Relaxed surfaces of Ba6AlBiB6O18 (R-3)

Miller indices refer to the conventional cell with roughly a = 12.8 Å, c = 9.2 Å. A slab's termination, or an adsorbate's site, needn't be the most stable one. Unless it was free, the lattice is the bulk crystal's, which may come from another functional.

A (3-2-12) slab (4 Al, 24 B, 24 Ba, 4 Bi and 72 O atoms), relaxed in r2SCAN+rVV10 with the first 56 atoms held:
128
Lattice="9.6292 0 0 -3.5629 14.5656 0 0 0 27.837" pbc="T T F"
B -0.893 8.35 11.642
Ba 5.111 2.711 11.698
O 3.529 5.178 11.726
B 6.724 11.388 11.901
O 0.997 14.537 11.933
O 5.839 5.531 11.993
O 1.932 11.421 12.092
O 6.395 12.7 12.126
B 8.613 1.954 12.204
Ba 3.831 13.835 12.151
Ba 1.799 7.357 12.321
Ba 1.764 0.23 12.408
Bi 1.781 3.794 12.364
Al 0 11.077 12.364
B 4.579 5.633 12.525
Ba 5.798 8.318 12.578
O 3.235 9.453 12.603
O -1.932 10.732 12.637
O 7.353 2.057 12.735
O -0.997 7.616 12.796
B 2.905 10.765 12.828
O 0.034 2.409 13.002
Ba 8.081 4.877 13.031
B 0.893 13.803 13.086
O -0.086 12.839 13.265
O 3.101 2.423 13.691
O 4.329 6.304 13.711
O 3.718 11.465 13.72
O 1.096 5.15 14.117
O 0.486 10.311 14.126
O 1.714 14.192 14.146
O 4.901 3.776 14.572
B 3.922 2.812 14.751
Ba 6.362 11.738 14.806
O 4.781 14.206 14.835
B 1.909 5.85 15.009
O 5.811 8.999 15.041
O -2.538 14.558 15.102
O 6.747 5.883 15.2
O 1.58 7.162 15.234
Ba -0.984 8.297 15.259
B 0.235 10.981 15.312
Ba 6.614 1.819 15.429
Al 4.815 5.538 15.473
Ba 3.015 9.257 15.516
Bi 3.033 12.821 15.473
B 9.394 0.095 15.633
Ba 0.984 2.78 15.686
O 8.049 3.915 15.711
O 2.882 5.194 15.745
O -1.024 11.084 15.844
O 3.818 2.078 15.904
B 7.72 5.227 15.936
O 1.285 11.437 16.111
Ba -0.296 13.904 16.139
B 5.708 8.265 16.195
O 4.012 1.896 8.031
O 4.959 10.959 8.329
O 4.16 6.538 8.415
O 8.111 1.147 8.472
B 5.032 2.369 8.721
Ba 2.751 4.442 8.727
O -0.397 5.707 8.772
Ba 0.123 8.27 8.754
O -1.693 11.191 8.81
O 0.668 10.914 8.85
O 0.96 2.437 9
Bi 6.339 9.662 9.049
Ba 6.034 13.169 9.001
B 7.027 0.57 9.087
O 5.221 3.642 9.17
B 3.765 7.493 9.295
Ba 0.651 13.914 9.318
O 5.922 1.38 9.376
Ba 6.442 5.882 9.402
Al 8.938 2.276 9.519
O 2.434 7.794 9.541
B -0.48 11.263 9.503
O 3.439 13.845 9.511
O 1.841 0.299 9.681
B 1.857 1.651 9.729
B -0.306 4.964 9.886
Ba 2.984 10.423 9.891
O 4.728 8.208 10.034
O 8.422 3.867 10.085
O -1.738 8.051 10.585
O 2.638 2.319 10.668
O -0.452 11.879 10.734
O 0.559 5.251 10.926
O 8.896 1.287 11.031
O 5.938 10.685 10.96
O 0.123 9.292 11.478
O 4.692 7.323 16.359
O 9.111 0.762 16.806
O -1.123 5.93 16.877
O 4.255 11.364 16.911
O 5.266 4.736 17.103
O 2.176 14.296 17.169
O 6.553 8.564 17.252
O 0.087 8.407 17.803
O 6.022 12.748 17.752
Ba 1.831 6.192 17.946
B 5.12 11.651 17.951
B 6.521 0.399 18.108
O 6.537 1.751 18.156
O 1.375 2.77 18.326
B 5.295 5.352 18.334
O 2.38 8.821 18.296
Al 5.506 14.339 18.318
Ba -1.627 10.733 18.435
O 2.456 0.67 18.461
Ba 4.164 2.701 18.519
B 1.049 9.122 18.542
B 1.351 1.479 18.75
O -0.406 12.973 18.667
Ba 8.409 3.446 18.836
Bi -1.524 6.953 18.788
O 3.855 14.178 18.837
O 6.507 5.424 19.027
O 4.147 5.7 18.987
Ba 4.692 8.344 19.083
O 5.212 10.908 19.065
Ba 2.063 12.173 19.11
B -0.218 14.246 19.116
O 0.266 0.902 19.364
O 0.655 10.077 19.422
O -0.145 5.656 19.508
O 4.366 0.153 19.806

A (10-11) slab (4 Al, 24 B, 24 Ba, 4 Bi and 72 O atoms), relaxed in r2SCAN+rVV10 with the first 50 atoms held:
128
Lattice="7.9696 0 0 -3.6648 15.3469 0 0 0 30.0577" pbc="T T F"
Ba 6.467 6.137 12.628
O 1.227 6.362 12.626
Ba 0.65 13.81 12.628
O 3.379 14.035 12.626
O 3.175 1.156 12.782
O 4.14 4.514 12.837
O 5.328 8.83 12.782
O -1.677 12.187 12.837
O 0.822 0.731 13.113
O 2.974 8.404 13.113
Ba 1.481 3.38 13.322
Ba 3.633 11.054 13.322
B 2.153 0.511 13.429
B 4.305 8.185 13.429
Ba 5.503 2.23 13.918
Ba -0.314 9.903 13.918
B 1.079 6.564 13.988
B 3.231 14.238 13.988
O 4.658 7.422 14.543
O 0.182 7.465 14.502
O -1.16 15.095 14.543
O 2.334 15.138 14.502
O 1.718 5.731 14.908
O 3.87 13.405 14.908
Bi 3.985 5.256 15.029
Bi -1.832 12.93 15.029
O 6.252 4.782 15.15
O 0.435 12.455 15.15
O 3.312 3.091 15.515
O -2.505 10.764 15.515
O -0.182 3.048 15.556
O 1.971 10.721 15.556
Ba 0.314 0.61 16.14
B 6.891 3.948 16.069
Ba 2.466 8.283 16.14
B 1.074 11.622 16.069
B 3.665 2.328 16.629
B -2.153 10.001 16.629
Ba -1.481 7.132 16.735
Ba 0.672 14.806 16.735
O 4.995 2.108 16.945
O -0.822 9.782 16.945
O 3.83 5.999 17.221
O -1.987 13.672 17.221
O 2.642 1.683 17.276
O 4.794 9.357 17.276
O 6.743 4.151 17.432
Ba 1.502 4.376 17.43
O 0.926 11.824 17.432
Ba 3.655 12.049 17.43
Bi 6.495 2.13 7.898
O 0.541 1.914 8.08
O 3.564 7.803 8.404
O 5.671 0.357 8.451
O 3.95 10.155 8.533
O 2.157 0.29 8.651
O -0.796 7.832 8.732
Ba 4.919 5.988 8.77
B 3.413 8.979 9.03
B 1.155 1.07 9.068
Ba -1.224 13.184 9.067
B 2.294 14.831 9.544
B -0.164 7.052 9.615
Ba 2.719 11.857 9.704
O 6.281 2.967 9.797
Ba 0.887 4.411 9.815
O 3.571 14.555 9.913
O 1.168 7.017 10.016
O 1.168 14.229 10.031
O 0.078 11.1 10.144
O -0.942 6.006 10.186
Ba -2.062 9.438 10.237
O 0.881 1.329 10.393
Ba 3.743 1.495 10.364
O 2.966 9.072 10.387
O 3.185 4.06 10.716
O 5.035 11.975 10.848
B 6.734 2.499 11.093
O 4.088 6.253 11.199
B 0.675 10.508 11.226
Al 1.948 7.925 11.412
O -2.056 14.117 11.437
O 6.409 1.229 11.501
Al -3.632 15.3 11.508
B 3.779 4.99 11.566
O 0.508 9.154 11.561
B -2.279 12.77 11.732
O -0.707 3.44 11.911
O 1.403 11.299 12.098
O 0.75 6.887 17.96
O 2.86 14.746 18.147
B 4.431 5.416 18.325
Al 5.785 2.886 18.55
O 1.645 9.032 18.497
B -1.627 13.196 18.492
O 7.378 1.61 18.556
O 4.208 4.069 18.62
Al 0.204 10.262 18.646
B 1.477 7.678 18.832
O -1.936 11.933 18.858
B 7.052 0.34 18.964
O 5.087 6.211 19.21
O -1.033 14.126 19.342
Ba 2.074 1.344 19.694
O 4.936 1.511 19.665
O -0.814 9.114 19.671
Ba 4.214 8.748 19.821
O 2.075 7.086 19.913
O 3.095 12.18 19.872
O 0.984 3.957 20.027
O 0.984 11.169 20.042
O 6.551 3.631 20.145
Ba 1.265 13.775 20.243
O 3.841 15.219 20.26
Ba -0.567 6.329 20.353
B 2.316 11.134 20.442
B -0.141 3.356 20.514
B 4.662 1.769 20.989
Ba 3.376 5.002 20.991
B -1.26 9.207 21.028
O 2.948 10.354 21.326
Ba -2.766 12.198 21.288
O 3.66 2.549 21.407
O -1.798 8.031 21.524
O 0.146 2.482 21.607
O -1.412 10.383 21.653
O 5.276 0.926 21.977
Bi 7.292 0.709 22.16

A (3-2-12) slab (6 Al, 36 B, 36 Ba, 6 Bi and 108 O atoms), relaxed in r2SCAN+rVV10 with the first 64 atoms held:
192
Lattice="9.6292 0 0 -3.5629 14.5656 0 0 0 34.0536" pbc="T T F"
O 1.096 5.15 14.117
O 0.486 10.311 14.126
O 1.714 14.192 14.146
O 4.901 3.776 14.572
B 3.922 2.812 14.751
Ba 6.362 11.738 14.806
O 4.781 14.206 14.835
B 1.909 5.85 15.009
O 5.811 8.999 15.041
O -2.538 14.558 15.102
O 6.747 5.883 15.2
O 1.58 7.162 15.234
Ba -0.984 8.297 15.259
B 0.235 10.981 15.312
Ba 6.614 1.819 15.429
Al 4.815 5.538 15.473
Ba 3.015 9.257 15.516
Bi 3.033 12.821 15.473
B 9.394 0.095 15.633
Ba 0.984 2.78 15.686
O 8.049 3.915 15.711
O 2.882 5.194 15.745
O -1.024 11.084 15.844
O 3.818 2.078 15.904
B 7.72 5.227 15.936
O 1.285 11.437 16.111
Ba -0.296 13.904 16.139
B 5.708 8.265 16.195
O 4.729 7.301 16.373
O 9.143 0.766 16.819
O -1.096 5.927 16.829
O 4.352 11.45 16.799
O 5.301 4.773 17.234
O 2.348 14.177 17.225
O 6.528 8.653 17.254
O 6.152 12.803 17.68
Ba 1.548 6.2 17.915
O -0.034 8.667 17.943
B 5.173 11.839 17.859
B 6.724 0.312 18.117
O 0.997 3.46 18.15
O 2.276 9.02 18.21
O 1.932 0.344 18.308
O 6.395 1.623 18.343
Ba 3.831 2.759 18.367
B 5.05 5.443 18.42
Ba -1.764 10.846 18.538
Al 0 0 18.581
Ba 7.83 3.719 18.624
Bi -1.781 7.283 18.581
B 1.017 9.122 18.742
Ba 2.235 11.807 18.795
O -0.328 12.942 18.819
O 4.134 14.221 18.854
O 3.79 5.546 18.952
O 5.07 11.105 19.012
B -0.658 14.254 19.045
O 6.1 5.898 19.219
Ba 4.518 8.366 19.247
B 0.893 2.727 19.303
O -0.086 1.763 19.482
O 3.718 0.389 19.937
O -0.462 5.912 19.908
O 0.766 9.793 19.928
O 4.088 1.89 8.01
O 4.991 10.927 8.235
O 4.082 6.485 8.454
Ba 2.806 4.309 8.625
O 8.161 1.149 8.672
B 5.076 2.333 8.77
O -0.507 5.721 8.774
Ba 0.135 8.27 8.78
O -1.636 11.13 8.798
Bi 6.368 9.614 8.918
O 0.723 10.932 8.929
O 0.972 2.443 9.134
Ba 6.045 13.123 9.071
B 7.046 0.539 9.18
O 5.245 3.6 9.243
B 3.752 7.499 9.292
Ba 0.651 13.887 9.294
O 5.921 1.331 9.443
Ba 6.422 5.859 9.435
B -0.458 11.247 9.539
O 3.436 13.793 9.531
O 2.452 7.887 9.567
O 1.846 0.267 9.692
Al 8.973 2.275 9.736
B 1.879 1.613 9.798
B -0.297 5.017 9.9
Ba 3.057 10.477 9.898
O 4.77 8.203 9.97
O 8.476 3.904 10.214
O -1.772 8.092 10.583
O 2.714 2.239 10.712
O 5.998 10.609 10.823
O -0.484 11.885 10.765
O 0.64 5.369 10.851
O 9.007 1.322 11.259
O 0.083 9.317 11.513
B -0.941 8.38 11.647
Ba 5.099 2.647 11.784
O 3.52 5.093 11.822
B 6.72 11.371 11.763
O 6.264 12.659 11.938
O 0.992 14.434 11.909
O 5.825 5.521 12.013
O 1.953 11.472 12.161
Ba 3.734 13.788 12.193
Bi 1.789 3.812 12.306
Ba 1.802 7.383 12.306
Ba 1.76 0.125 12.436
Al -0.017 11.083 12.397
B 8.642 1.946 12.467
Ba 5.786 8.399 12.5
B 4.58 5.61 12.584
O 3.22 9.47 12.624
O -2.004 10.767 12.625
O 7.335 1.973 12.824
O -1.035 7.606 12.786
B 2.926 10.78 12.856
Ba 8.104 4.947 13.054
B 0.882 13.766 13.097
O -0.015 2.475 13.253
O -0.104 12.827 13.355
O 3.055 2.495 13.693
O 4.339 6.316 13.737
O 3.77 11.467 13.735
O 7.111 8.637 20.319
O -3.087 13.788 20.316
O 1.76 3.043 20.361
O 1.355 7.277 20.698
O 4.829 3.063 20.8
Ba 6.34 0.591 21
B 0.37 6.337 20.957
O 7.109 3.565 21.23
B -1.675 9.324 21.197
O 2.287 12.498 21.268
O 3.256 9.337 21.429
O -1.968 10.634 21.43
B -3.329 14.493 21.47
B 5.802 3.592 21.586
Ba 3.055 5.413 21.617
Ba 5.095 11.705 21.553
Bi 3.025 1.726 21.748
Al 1.268 9.021 21.657
Ba -0.55 12.721 21.747
Ba 7.147 6.316 21.86
O -0.701 8.632 21.893
O 8.619 0.017 22.041
O 0.259 5.67 22.145
O 4.617 7.445 22.116
O 1.295 0.445 22.232
Ba -0.284 2.892 22.27
B 4.161 8.733 22.291
B 2.193 11.724 22.407
O 1.168 10.787 22.541
O 5.437 4.217 22.794
O 4.174 0.17 23.202
O 4.883 9.495 23.231
O 2.1 3.299 23.341
O 1.735 8.219 23.289
O 3.024 12.012 23.471
O 5.968 1.635 23.84
O 6.111 11.901 24.084
B 5.112 0.521 24.154
Ba -1.805 9.627 24.155
Al 5.471 3.264 24.318
B 2.935 3.925 24.255
O 2.969 5.271 24.362
O 7.445 6.311 24.523
B 1.71 8.857 24.515
O -1.2 12.217 24.487
O 8.523 4.207 24.61
Ba 4.459 14.245 24.619
O -0.431 1.939 24.81
Ba 0.6 6.216 24.76
B -2.501 12.605 24.761
O 3.842 3.096 24.92
B 7.397 5 24.874
Ba 4.836 6.981 24.982
O 0.529 9.172 25.125
Bi 4.513 10.49 25.136
B -0.262 3.205 25.284
O 2.888 8.974 25.256
Ba 1.117 11.834 25.273
O 1.759 14.383 25.279
Ba 2.009 1.23 25.429
O 6.283 4.389 25.381
O -2.83 13.619 25.599
O 5.889 9.176 25.818
O 0.727 3.648 26.044
